Relaxed structures from a DFT study of Cl substituting for Cu at the metastable form of the coincidence interface of Al-terminated θ-CuAl2(001) with N-terminated WC-type TaN(0001)

They can include metastable forms and reference structures, such as a clean host or a free molecule. Learned potentials proposed many of the starting structures, and made any amorphous part.

A periodic cell (Al70ClCu34N60Ta45), relaxed in r2SCAN with the first 48 atoms held:
210
Lattice="6.0007 6.0007 0 -12.0015 6.0007 0 1.5466 -1.2578 23.6513" pbc="T T T"
Al -7.892 7.924 0.047
Al -6.105 5.568 0.12
Cu -2.652 1.959 0.206
Cu -4.352 3.866 0.343
Cu -5.018 10.538 0.312
Cu 1.978 3.51 0.372
Ta -8.828 6.54 19.531
Ta 0.406 1.334 19.592
Ta -2.414 2.139 19.618
Ta -5.202 2.934 19.637
Ta 2.379 3.336 19.554
Ta -8.042 3.743 19.617
Ta -0.398 4.147 19.63
Ta 4.409 5.306 19.619
Ta -6.038 5.78 19.596
Ta 1.585 6.112 19.632
Ta -4.007 7.711 19.58
Ta -6.847 8.548 19.637
Ta -4.772 10.523 19.595
Ta -3.206 4.921 19.688
Ta -1.187 6.921 19.667
N 3.502 2.132 20.94
N -4.922 4.561 20.943
N -5.625 7.399 20.919
N 1.612 0.13 20.959
N -1.195 0.928 21.035
N -3.982 1.686 20.997
N 0.813 2.938 20.982
N -1.954 3.702 20.976
N 5.672 4.163 21.024
N 2.797 4.888 21.023
N -7.68 5.395 20.961
N 0.007 5.747 20.972
N -2.795 6.582 20.977
N -3.623 9.255 21.001
N -0.79 8.56 21.191
Al 0.096 -0.261 22.008
Al -0.747 2.615 22.022
Al -6.528 4.344 21.976
Al 3.145 6.457 22.017
Al -2.45 8.074 22.05
Al -5.279 8.895 21.996
Al 3.174 0.556 22.096
Al 2.391 3.307 22.133
Cu -4.434 6.116 22.146
Al 0.831 8.003 22.429
Cu -2.296 4.646 22.769
Al 0.194 5.395 22.819
Cu -0.265 2.596 0.236
Cu 0.563 7.712 0.592
Cu 4.333 4.404 0.677
Cu -1.979 4.69 0.652
Cu -8.525 5.156 0.689
Cu -5.397 7.989 0.727
Al -10.361 6.824 1.001
Al 2.283 5.933 1.374
Al -3.283 8.936 1.646
Al -3.927 6.051 1.698
Al -1.081 0.72 1.764
Al -1.315 6.945 2.026
Al 0.131 4.291 2.111
Al -5.931 3.808 2.248
Al -3.117 2.742 2.32
Al -7.178 6.732 2.286
Al -8.892 8.746 2.393
Al -5.988 9.891 2.405
Cu 0.797 1.948 2.98
Cu -8.11 4.615 3.101
Cu -2.15 4.858 3.102
Cu 0.828 7.563 3.11
Cu 3.894 4.877 3.156
Cu -5.105 7.711 3.173
Al -9.257 6.715 4.204
Al -1.187 2.755 4.324
Al 5.897 5.795 4.375
Al -3.115 6.816 4.372
Al 2.888 6.796 4.396
Al -1.21 8.669 4.437
Al -4.169 9.809 4.371
Al -4.24 3.771 4.482
Al 1.75 3.891 4.506
Al -6.09 5.662 4.475
Al -0.134 5.709 4.535
Al -7.261 8.646 4.511
Cu 0.822 1.769 5.515
Cu -8.217 4.804 5.504
Cu -2.179 4.775 5.5
Cu 3.866 4.766 5.595
Cu 0.822 7.714 5.617
Cu -5.156 7.802 5.551
Al -4.226 5.736 6.648
Al -1.191 0.822 6.711
Al -3.062 2.746 6.672
Al 2.862 2.652 6.661
Al -6.254 3.815 6.719
Al -10.229 5.828 6.678
Al -3.19 8.808 6.745
Al -0.183 3.633 6.811
Al -7.199 6.825 6.764
Al -1.291 6.821 6.763
Al -6.239 9.8 6.796
Al 1.972 5.62 6.876
Cu -2.108 4.779 7.928
Cu -8.28 4.797 7.961
Cu -5.144 7.827 7.994
Al 0.886 7.729 8.121
Cu -4.459 4.079 8.488
Al 0.362 1.456 8.929
Al 4.294 5.33 8.948
Al -8.906 6.873 9.014
Al -4.933 10.598 8.952
Al 2.306 3.444 9.098
Al -6.183 5.76 9.092
Al -3.398 6.459 9.098
Cu -6.753 3.212 9.207
Cu -7.063 8.808 9.171
Cu -0.161 4.04 9.289
Cu 1.729 5.841 9.339
Cu -0.935 6.582 9.317
Cu -3.242 8.921 9.279
Cl -2.632 2.417 9.917
Al -9.208 4.905 11.177
Al 5.947 5.788 11.202
Al -7.213 6.957 11.219
Al -2.259 8.013 11.224
Al -5.187 8.942 11.169
Al 1.977 1.735 11.276
Al -0.818 2.62 11.315
Al 4.001 3.732 11.263
Al -6.34 4.135 11.345
Al 1.189 4.535 11.328
Al -1.555 5.262 11.291
Al 3.116 6.552 11.311
Al 0.476 7.282 11.258
Al -4.419 6.059 11.375
N 1.585 0.125 12.313
N -1.22 0.951 12.312
N 5.606 4.145 12.309
N -7.631 5.323 12.304
N -5.596 7.359 12.292
N -8.402 8.125 12.334
N -3.599 9.328 12.341
N 0.821 2.919 12.381
N -1.92 3.764 12.44
N -4.856 4.573 12.422
N 2.817 4.9 12.378
N 0.016 5.717 12.416
N -2.778 6.517 12.367
N 1.967 7.651 12.433
N -0.778 8.503 12.363
Ta 0.388 1.329 13.812
Ta -2.423 2.151 13.785
Ta -5.185 2.926 13.795
Ta 2.408 3.321 13.831
Ta -8.011 3.725 13.803
Ta -3.2 4.913 13.799
Ta 4.399 5.338 13.812
Ta -6.018 5.74 13.815
Ta -8.811 6.525 13.792
Ta -1.197 6.926 13.845
Ta -3.999 7.739 13.803
Ta -6.798 8.537 13.794
Ta -4.806 10.534 13.788
Ta -0.391 4.131 13.861
Ta 1.601 6.12 13.857
N 1.59 0.127 15.231
N -1.213 0.938 15.246
N 3.601 2.129 15.235
N 5.597 4.134 15.235
N -4.81 4.536 15.246
N -7.615 5.327 15.238
N -5.605 7.342 15.24
N -3.607 9.334 15.237
N -4.008 1.737 15.26
N 0.797 2.923 15.261
N -2.011 3.736 15.262
N 2.806 4.93 15.262
N -0.011 5.74 15.29
N -2.809 6.529 15.259
N -0.803 8.536 15.258
Ta 0.39 1.328 16.699
Ta -2.407 2.133 16.715
Ta -5.207 2.933 16.721
Ta 2.397 3.33 16.7
Ta -8.001 3.725 16.706
Ta -0.409 4.132 16.731
Ta -3.208 4.93 16.729
Ta 4.4 5.333 16.709
Ta -6.005 5.731 16.703
Ta 1.597 6.135 16.73
Ta -8.806 6.527 16.68
Ta -1.204 6.933 16.736
Ta -4.003 7.725 16.702
Ta -6.803 8.533 16.699
Ta -4.805 10.527 16.694
N 1.581 0.132 18.109
N -1.21 0.93 18.133
N 3.591 2.138 18.106
N 0.787 2.928 18.123
N 5.595 4.133 18.136
N 2.803 4.938 18.135
N -7.614 5.333 18.119
N -5.624 7.347 18.12
N -3.605 9.33 18.124
N -4.012 1.74 18.156
N -2.017 3.737 18.163
N -4.812 4.537 18.16
N -0.01 5.741 18.162
N -2.801 6.518 18.162
N -0.807 8.54 18.158

A periodic cell (Al70ClCu34N60Ta45), relaxed in r2SCAN with the first 48 atoms held:
210
Lattice="6.0007 6.0007 0 -12.0015 6.0007 0 1.5466 -1.2578 23.6513" pbc="T T T"
Al -7.892 7.924 0.047
Al -6.105 5.568 0.12
Cu -2.652 1.959 0.206
Cu -4.352 3.866 0.343
Cu -5.018 10.538 0.312
Cu 1.978 3.51 0.372
Ta -8.828 6.54 19.531
Ta 0.406 1.334 19.592
Ta -2.414 2.139 19.618
Ta -5.202 2.934 19.637
Ta 2.379 3.336 19.554
Ta -8.042 3.743 19.617
Ta -0.398 4.147 19.63
Ta 4.409 5.306 19.619
Ta -6.038 5.78 19.596
Ta 1.585 6.112 19.632
Ta -4.007 7.711 19.58
Ta -6.847 8.548 19.637
Ta -4.772 10.523 19.595
Ta -3.206 4.921 19.688
Ta -1.187 6.921 19.667
N 3.502 2.132 20.94
N -4.922 4.561 20.943
N -5.625 7.399 20.919
N 1.612 0.13 20.959
N -1.195 0.928 21.035
N -3.982 1.686 20.997
N 0.813 2.938 20.982
N -1.954 3.702 20.976
N 5.672 4.163 21.024
N 2.797 4.888 21.023
N -7.68 5.395 20.961
N 0.007 5.747 20.972
N -2.795 6.582 20.977
N -3.623 9.255 21.001
N -0.79 8.56 21.191
Al 0.096 -0.261 22.008
Al -0.747 2.615 22.022
Al -6.528 4.344 21.976
Al 3.145 6.457 22.017
Al -2.45 8.074 22.05
Al -5.279 8.895 21.996
Al 3.174 0.556 22.096
Al 2.391 3.307 22.133
Cu -4.434 6.116 22.146
Al 0.831 8.003 22.429
Cu -2.296 4.646 22.769
Al 0.194 5.395 22.819
Cu -0.266 2.602 0.228
Cu 0.604 7.691 0.61
Cu 4.344 4.398 0.682
Cu -1.963 4.684 0.661
Cu -8.524 5.172 0.69
Cu -5.382 7.983 0.726
Al -10.359 6.832 1.001
Al 2.313 5.922 1.392
Al -3.255 8.931 1.612
Al -3.895 6.04 1.704
Al -1.055 0.703 1.757
Al -1.279 6.95 2.045
Al 0.161 4.288 2.108
Al -5.904 3.797 2.248
Al -3.079 2.748 2.321
Al -7.156 6.739 2.289
Al -8.881 8.759 2.388
Al -5.959 9.885 2.408
Cu 0.814 1.943 3.003
Cu -8.077 4.595 3.089
Cu -2.099 4.853 3.125
Cu 3.928 4.872 3.185
Cu 0.868 7.588 3.154
Cu -5.061 7.702 3.166
Al -9.2 6.712 4.169
Al -1.165 2.748 4.361
Al 5.942 5.782 4.388
Al -3.086 6.798 4.41
Al 2.919 6.783 4.426
Al -4.125 9.792 4.373
Al -4.208 3.78 4.466
Al 1.813 3.898 4.519
Al -6.04 5.653 4.454
Al -0.092 5.712 4.543
Al -7.244 8.655 4.519
Al -1.162 8.655 4.466
Cu 0.849 1.792 5.528
Cu -8.145 4.765 5.49
Cu -2.141 4.763 5.527
Cu -5.13 7.775 5.543
Cu 3.916 4.772 5.671
Cu 0.866 7.716 5.67
Al -10.12 5.857 6.553
Al -6.016 9.898 6.64
Al -1.204 0.898 6.662
Al 2.907 2.64 6.671
Al -3.082 2.803 6.679
Al -4.195 5.658 6.686
Al -7.182 6.757 6.715
Al -0.125 3.684 6.827
Al -6.189 3.795 6.762
Al -1.238 6.758 6.805
Al -3.111 8.754 6.769
Al 1.943 5.619 6.868
Cu -8.273 4.791 7.939
Cu -5.108 7.76 7.913
Cu -2.12 4.723 8.003
Al 0.95 7.767 8.19
Cu -4.321 3.991 8.745
Al -9.047 6.864 8.938
Al -4.901 10.84 8.859
Al 0.221 1.523 8.99
Cu -2.339 2.071 8.969
Al 2.141 3.506 9.05
Al 4.21 5.53 8.96
Al -6.141 5.626 9.066
Al -3.377 6.513 9.091
Cu -0.806 9.173 9.208
Cu -0.275 4.016 9.343
Cu -0.918 6.599 9.322
Cu -3.345 9.018 9.332
Cu 1.726 5.925 9.373
Cl -6.793 8.576 9.723
Al -9.199 4.901 11.178
Al 5.943 5.794 11.213
Al -2.244 7.993 11.194
Al 1.964 1.747 11.252
Al -0.895 2.596 11.265
Al 3.903 3.828 11.271
Al -6.336 4.111 11.342
Al 1.152 4.551 11.326
Al -1.59 5.239 11.26
Al 3.118 6.634 11.273
Al -7.224 6.834 11.279
Al 0.472 7.287 11.26
Al -5.065 8.953 11.281
Al -4.425 6.045 11.354
N -1.228 0.944 12.324
N -7.636 5.293 12.335
N -10.411 6.121 12.308
N -5.598 7.354 12.276
N -8.392 8.128 12.292
N -6.398 10.133 12.262
N 0.801 2.921 12.362
N -1.955 3.749 12.414
N -4.868 4.578 12.43
N 2.789 4.935 12.383
N -0.004 5.722 12.407
N -2.79 6.518 12.361
N 1.966 7.676 12.412
N -0.786 8.502 12.363
N -3.581 9.345 12.402
Ta 0.383 1.334 13.805
Ta -2.429 2.151 13.787
Ta -5.191 2.929 13.797
Ta 2.398 3.324 13.819
Ta -8.01 3.721 13.822
Ta -0.403 4.127 13.843
Ta -3.209 4.912 13.796
Ta 4.392 5.34 13.808
Ta -6.019 5.74 13.824
Ta 1.594 6.125 13.845
Ta -8.817 6.529 13.793
Ta -1.203 6.922 13.839
Ta -4 7.733 13.814
Ta -6.806 8.539 13.777
Ta -4.812 10.54 13.797
N 1.586 0.132 15.23
N -1.217 0.938 15.242
N 3.597 2.133 15.225
N 5.591 4.133 15.229
N -4.813 4.536 15.249
N -7.619 5.329 15.245
N -5.61 7.344 15.239
N -3.611 9.334 15.245
N -4.012 1.737 15.257
N 0.791 2.926 15.251
N -2.016 3.735 15.256
N 2.799 4.932 15.254
N -0.015 5.737 15.281
N -2.812 6.527 15.259
N -0.805 8.533 15.26
Ta 0.387 1.329 16.696
Ta -2.41 2.132 16.713
Ta -5.209 2.932 16.723
Ta 2.394 3.332 16.695
Ta -8.004 3.725 16.712
Ta -0.412 4.132 16.725
Ta -3.21 4.93 16.729
Ta 4.396 5.333 16.706
Ta -6.008 5.732 16.706
Ta 1.593 6.135 16.726
Ta -8.809 6.529 16.68
Ta -1.207 6.931 16.735
Ta -4.006 7.725 16.706
Ta -6.807 8.534 16.696
Ta -4.809 10.528 16.696
N 1.579 0.134 18.108
N -1.211 0.93 18.131
N 3.588 2.14 18.104
N 0.786 2.929 18.12
N 5.592 4.133 18.134
N 2.801 4.937 18.133
N -7.616 5.334 18.12
N -5.626 7.348 18.12
N -3.608 9.33 18.125
N -4.013 1.74 18.155
N -2.018 3.736 18.161
N -4.813 4.537 18.16
N -0.011 5.74 18.159
N -2.802 6.517 18.161
N -0.808 8.539 18.159

A periodic cell (Al70ClCu34N60Ta45), relaxed in r2SCAN with the first 48 atoms held:
210
Lattice="6.0007 6.0007 0 -12.0015 6.0007 0 1.5466 -1.2578 23.6513" pbc="T T T"
Al -7.892 7.924 0.047
Al -6.105 5.568 0.12
Cu -2.652 1.959 0.206
Cu -4.352 3.866 0.343
Cu -5.018 10.538 0.312
Cu 1.978 3.51 0.372
Ta -8.828 6.54 19.531
Ta 0.406 1.334 19.592
Ta -2.414 2.139 19.618
Ta -5.202 2.934 19.637
Ta 2.379 3.336 19.554
Ta -8.042 3.743 19.617
Ta -0.398 4.147 19.63
Ta 4.409 5.306 19.619
Ta -6.038 5.78 19.596
Ta 1.585 6.112 19.632
Ta -4.007 7.711 19.58
Ta -6.847 8.548 19.637
Ta -4.772 10.523 19.595
Ta -3.206 4.921 19.688
Ta -1.187 6.921 19.667
N 3.502 2.132 20.94
N -4.922 4.561 20.943
N -5.625 7.399 20.919
N 1.612 0.13 20.959
N -1.195 0.928 21.035
N -3.982 1.686 20.997
N 0.813 2.938 20.982
N -1.954 3.702 20.976
N 5.672 4.163 21.024
N 2.797 4.888 21.023
N -7.68 5.395 20.961
N 0.007 5.747 20.972
N -2.795 6.582 20.977
N -3.623 9.255 21.001
N -0.79 8.56 21.191
Al 0.096 -0.261 22.008
Al -0.747 2.615 22.022
Al -6.528 4.344 21.976
Al 3.145 6.457 22.017
Al -2.45 8.074 22.05
Al -5.279 8.895 21.996
Al 3.174 0.556 22.096
Al 2.391 3.307 22.133
Cu -4.434 6.116 22.146
Al 0.831 8.003 22.429
Cu -2.296 4.646 22.769
Al 0.194 5.395 22.819
Cu -0.262 2.597 0.228
Cu -1.98 4.688 0.644
Cu 0.564 7.709 0.587
Cu 4.332 4.395 0.66
Cu -8.521 5.139 0.686
Cu -5.374 7.972 0.72
Al -10.346 6.819 0.981
Al 2.286 5.934 1.356
Al -1.067 0.702 1.72
Al -3.929 6.035 1.7
Al -3.276 8.921 1.659
Al -1.314 6.939 2.018
Al 0.125 4.3 2.083
Al -5.976 3.786 2.214
Al -3.113 2.721 2.318
Al -7.177 6.717 2.28
Al -8.877 8.731 2.379
Al -6 9.833 2.381
Cu 0.804 1.956 2.939
Cu -8.126 4.611 3.104
Cu -2.154 4.849 3.083
Cu 3.901 4.871 3.113
Cu 0.824 7.568 3.106
Cu -5.106 7.684 3.179
Al -9.247 6.693 4.189
Al -1.188 2.74 4.293
Al 5.936 5.78 4.279
Al -4.268 3.778 4.442
Al -3.114 6.803 4.37
Al 2.875 6.765 4.367
Al -1.215 8.657 4.428
Al -4.178 9.785 4.373
Al 1.749 3.888 4.458
Al -6.112 5.638 4.476
Al -0.148 5.705 4.504
Al -7.254 8.608 4.503
Cu 0.827 1.758 5.461
Cu 3.865 4.721 5.532
Cu -8.222 4.771 5.515
Cu -2.186 4.757 5.472
Cu 0.813 7.68 5.618
Cu -5.155 7.775 5.56
Al -1.181 0.743 6.533
Al 2.833 2.64 6.646
Al -3.135 2.728 6.58
Al -4.232 5.702 6.633
Al -6.267 3.749 6.724
Al -0.141 3.687 6.739
Al -10.223 5.839 6.675
Al -3.177 8.775 6.75
Al -7.207 6.806 6.751
Al -1.275 6.766 6.779
Al -6.233 9.808 6.764
Al 2.002 5.519 6.912
Cu -2.12 4.735 7.92
Cu -8.292 4.798 7.975
Cu -5.165 7.826 7.997
Al 0.911 7.581 8.183
Cu -1.532 2.228 8.311
Cu -4.492 4.028 8.439
Al -4.953 10.593 8.95
Al 0.568 1.408 9.008
Al 4.324 5.448 8.961
Al -8.804 6.945 9.002
Al 2.338 3.61 9.068
Al -6.173 5.728 9.095
Al -3.425 6.433 9.091
Cu -7.052 8.884 9.176
Cu -0.744 9.178 9.212
Cu -0.145 4.073 9.296
Cu -0.972 6.594 9.345
Cu -3.255 8.911 9.277
Cl -2.913 2.495 10.079
Al -0.036 -0.198 11.223
Al -9.205 4.907 11.171
Al -7.211 6.959 11.22
Al -2.288 8.023 11.236
Al -5.19 8.95 11.17
Al 1.986 1.741 11.289
Al -0.804 2.628 11.31
Al 3.994 3.752 11.258
Al -6.348 4.141 11.346
Al 1.183 4.561 11.293
Al -1.559 5.268 11.299
Al 3.124 6.531 11.332
Al 0.434 7.301 11.299
Al -4.424 6.063 11.378
N -1.217 0.967 12.311
N 3.6 2.137 12.329
N 5.602 4.159 12.307
N -7.633 5.326 12.307
N -10.407 6.129 12.323
N -5.6 7.366 12.291
N -3.6 9.332 12.345
N 0.825 2.932 12.378
N -1.918 3.766 12.444
N -4.86 4.573 12.424
N 2.806 4.908 12.382
N 0.012 5.721 12.426
N -2.785 6.52 12.375
N -0.789 8.508 12.369
N 1.956 7.64 12.453
Ta 0.39 1.338 13.815
Ta -2.424 2.154 13.791
Ta -5.188 2.929 13.803
Ta 2.406 3.328 13.832
Ta -8.013 3.729 13.808
Ta -3.204 4.915 13.803
Ta 4.399 5.345 13.815
Ta -6.02 5.744 13.816
Ta -8.81 6.53 13.795
Ta -4.003 7.742 13.807
Ta -6.8 8.544 13.793
Ta -4.806 10.539 13.792
Ta -0.393 4.134 13.864
Ta 1.596 6.121 13.87
Ta -1.203 6.929 13.853
N 1.59 0.131 15.233
N -1.214 0.942 15.249
N 3.6 2.134 15.236
N 5.596 4.139 15.236
N -4.812 4.539 15.249
N -7.616 5.331 15.24
N -5.608 7.346 15.24
N -3.609 9.337 15.239
N -4.01 1.739 15.267
N 0.797 2.928 15.263
N -2.013 3.738 15.265
N 2.807 4.933 15.266
N -0.014 5.743 15.297
N -2.813 6.531 15.263
N -0.805 8.539 15.262
Ta 0.39 1.33 16.7
Ta -2.408 2.135 16.718
Ta -5.208 2.935 16.725
Ta 2.397 3.333 16.701
Ta -8.002 3.727 16.708
Ta -0.41 4.134 16.733
Ta -3.209 4.932 16.731
Ta 4.4 5.335 16.711
Ta -6.007 5.734 16.704
Ta 1.596 6.137 16.735
Ta -8.807 6.53 16.681
Ta -1.207 6.934 16.74
Ta -4.004 7.727 16.704
Ta -6.804 8.536 16.7
Ta -4.806 10.53 16.696
N 1.581 0.134 18.109
N -1.21 0.932 18.134
N 3.591 2.139 18.107
N 0.787 2.93 18.124
N 5.595 4.134 18.136
N 2.803 4.939 18.137
N -7.615 5.334 18.12
N -5.625 7.349 18.12
N -3.606 9.331 18.125
N -4.013 1.742 18.158
N -2.018 3.738 18.164
N -4.814 4.539 18.161
N -0.011 5.742 18.163
N -2.802 6.519 18.163
N -0.808 8.541 18.16

A periodic cell (Al70Cu35N60Ta45), relaxed in r2SCAN with the first 48 atoms held:
210
Lattice="6.0007 6.0007 0 -12.0015 6.0007 0 1.5466 -1.2578 23.6513" pbc="T T T"
Al -7.892 7.924 0.047
Al -6.105 5.568 0.12
Cu -2.652 1.959 0.206
Cu -4.352 3.866 0.343
Cu -5.018 10.538 0.312
Cu 1.978 3.51 0.372
Ta -8.828 6.54 19.531
Ta 0.406 1.334 19.592
Ta -2.414 2.139 19.618
Ta -5.202 2.934 19.637
Ta 2.379 3.336 19.554
Ta -8.042 3.743 19.617
Ta -0.398 4.147 19.63
Ta 4.409 5.306 19.619
Ta -6.038 5.78 19.596
Ta 1.585 6.112 19.632
Ta -4.007 7.711 19.58
Ta -6.847 8.548 19.637
Ta -4.772 10.523 19.595
Ta -3.206 4.921 19.688
Ta -1.187 6.921 19.667
N 3.502 2.132 20.94
N -4.922 4.561 20.943
N -5.625 7.399 20.919
N 1.612 0.13 20.959
N -1.195 0.928 21.035
N -3.982 1.686 20.997
N 0.813 2.938 20.982
N -1.954 3.702 20.976
N 5.672 4.163 21.024
N 2.797 4.888 21.023
N -7.68 5.395 20.961
N 0.007 5.747 20.972
N -2.795 6.582 20.977
N -3.623 9.255 21.001
N -0.79 8.56 21.191
Al 0.096 -0.261 22.008
Al -0.747 2.615 22.022
Al -6.528 4.344 21.976
Al 3.145 6.457 22.017
Al -2.45 8.074 22.05
Al -5.279 8.895 21.996
Al 3.174 0.556 22.096
Al 2.391 3.307 22.133
Cu -4.434 6.116 22.146
Al 0.831 8.003 22.429
Cu -2.296 4.646 22.769
Al 0.194 5.395 22.819
Cu -0.266 2.596 0.228
Cu 0.603 7.69 0.599
Cu 4.357 4.375 0.695
Cu -1.952 4.678 0.665
Cu -8.515 5.165 0.709
Cu -5.357 7.966 0.735
Al -10.351 6.831 1.002
Al 2.323 5.91 1.383
Al -1.034 0.687 1.749
Al -3.885 6.022 1.712
Al -3.239 8.929 1.659
Al -1.263 6.94 2.045
Al 0.176 4.258 2.126
Al -3.043 2.737 2.332
Al -5.898 3.779 2.255
Al -7.135 6.724 2.312
Al -8.865 8.729 2.404
Al -5.935 9.849 2.418
Cu 0.841 1.912 3.031
Cu -8.054 4.594 3.13
Cu -2.079 4.845 3.13
Cu 0.903 7.547 3.116
Cu 3.953 4.852 3.17
Cu -5.036 7.674 3.194
Al -9.187 6.68 4.25
Al -1.127 2.732 4.379
Al 5.979 5.761 4.38
Al -3.032 6.793 4.419
Al 2.956 6.762 4.415
Al -4.097 9.77 4.405
Al -4.173 3.752 4.485
Al 1.825 3.852 4.523
Al -6.026 5.614 4.505
Al -0.062 5.697 4.54
Al -7.192 8.61 4.525
Al -1.112 8.634 4.479
Cu -8.126 4.743 5.55
Cu -2.1 4.748 5.533
Cu 0.885 1.738 5.571
Cu 3.948 4.743 5.62
Cu -5.069 7.748 5.578
Cu 0.933 7.672 5.652
Al -1.149 0.818 6.697
Al 2.947 2.63 6.699
Al -3.056 2.723 6.674
Al -4.156 5.66 6.678
Al -10.154 5.786 6.711
Al -0.091 3.649 6.836
Al -6.132 3.685 6.776
Al 1.98 5.556 6.843
Al -7.117 6.784 6.796
Al -3.04 8.705 6.762
Al -6.146 9.763 6.779
Al -1.019 6.71 6.893
Cu -2.081 4.704 7.981
Cu -8.19 4.762 7.995
Cu -5.066 7.802 8.009
Cu -4.357 3.95 8.526
Al 1.359 7.378 8.698
Cu -2.062 2.048 8.871
Al 4.281 5.373 8.947
Al 0.416 1.425 8.959
Al -8.852 6.899 9.004
Al -4.933 10.577 8.961
Al 2.228 3.573 9.054
Al -6.102 5.71 9.098
Al -3.36 6.424 9.123
Cu -7.017 8.787 9.159
Cu -0.61 9.082 9.205
Cu -0.243 3.957 9.331
Cu -3.175 8.917 9.278
Cu -0.913 6.561 9.351
Cu -3.682 2.889 10.531
Al 3.971 3.75 11.216
Al -9.217 4.907 11.178
Al 5.952 5.781 11.218
Al 3.153 6.56 11.197
Al -7.224 6.955 11.21
Al -5.203 8.945 11.171
Al 1.958 1.736 11.26
Al -0.89 2.576 11.252
Al -6.349 4.144 11.334
Al 1.143 4.535 11.281
Al -1.604 5.251 11.259
Al 0.401 7.32 11.303
Al -2.308 8.021 11.255
Al -4.439 6.059 11.375
N 1.581 0.125 12.315
N -1.231 0.947 12.311
N 3.582 2.136 12.318
N 5.586 4.148 12.3
N 2.783 4.932 12.325
N -7.641 5.324 12.303
N -5.612 7.361 12.291
N -3.615 9.329 12.346
N 0.79 2.92 12.354
N -1.973 3.751 12.392
N -4.871 4.577 12.438
N -0.005 5.724 12.395
N -2.8 6.519 12.383
N 1.974 7.701 12.385
N -0.802 8.518 12.37
Ta 0.376 1.336 13.801
Ta -2.432 2.151 13.784
Ta -5.204 2.938 13.809
Ta 2.388 3.333 13.804
Ta -8.025 3.732 13.807
Ta -0.408 4.132 13.832
Ta -3.217 4.92 13.806
Ta 4.379 5.345 13.793
Ta -6.035 5.749 13.819
Ta 1.59 6.131 13.826
Ta -8.825 6.533 13.787
Ta -1.211 6.926 13.845
Ta -4.015 7.742 13.808
Ta -6.817 8.546 13.784
Ta -4.821 10.538 13.788
N 1.579 0.133 15.226
N -1.223 0.94 15.235
N 3.585 2.139 15.223
N 0.784 2.932 15.244
N 5.583 4.14 15.228
N 2.789 4.939 15.243
N -7.627 5.333 15.238
N -5.619 7.348 15.239
N -3.619 9.338 15.238
N -4.017 1.739 15.251
N -2.02 3.738 15.253
N -4.821 4.541 15.251
N -0.016 5.74 15.272
N -2.818 6.533 15.26
N -0.815 8.539 15.259
Ta 0.382 1.332 16.693
Ta -2.414 2.135 16.711
Ta -5.214 2.935 16.724
Ta 2.388 3.336 16.69
Ta -8.009 3.728 16.707
Ta -0.415 4.135 16.721
Ta -3.214 4.932 16.73
Ta 4.391 5.336 16.702
Ta -6.014 5.735 16.705
Ta 1.59 6.137 16.721
Ta -8.816 6.532 16.677
Ta -1.21 6.934 16.735
Ta -4.011 7.729 16.704
Ta -6.813 8.538 16.695
Ta -4.814 10.531 16.692
N 1.577 0.135 18.106
N -1.214 0.932 18.129
N 3.585 2.141 18.103
N 0.783 2.931 18.118
N 5.59 4.135 18.133
N 2.798 4.939 18.13
N -7.619 5.335 18.118
N -5.629 7.35 18.119
N -3.61 9.332 18.124
N -4.015 1.74 18.153
N -2.02 3.738 18.16
N -4.816 4.538 18.16
N -0.013 5.741 18.157
N -2.804 6.519 18.16
N -0.811 8.54 18.157
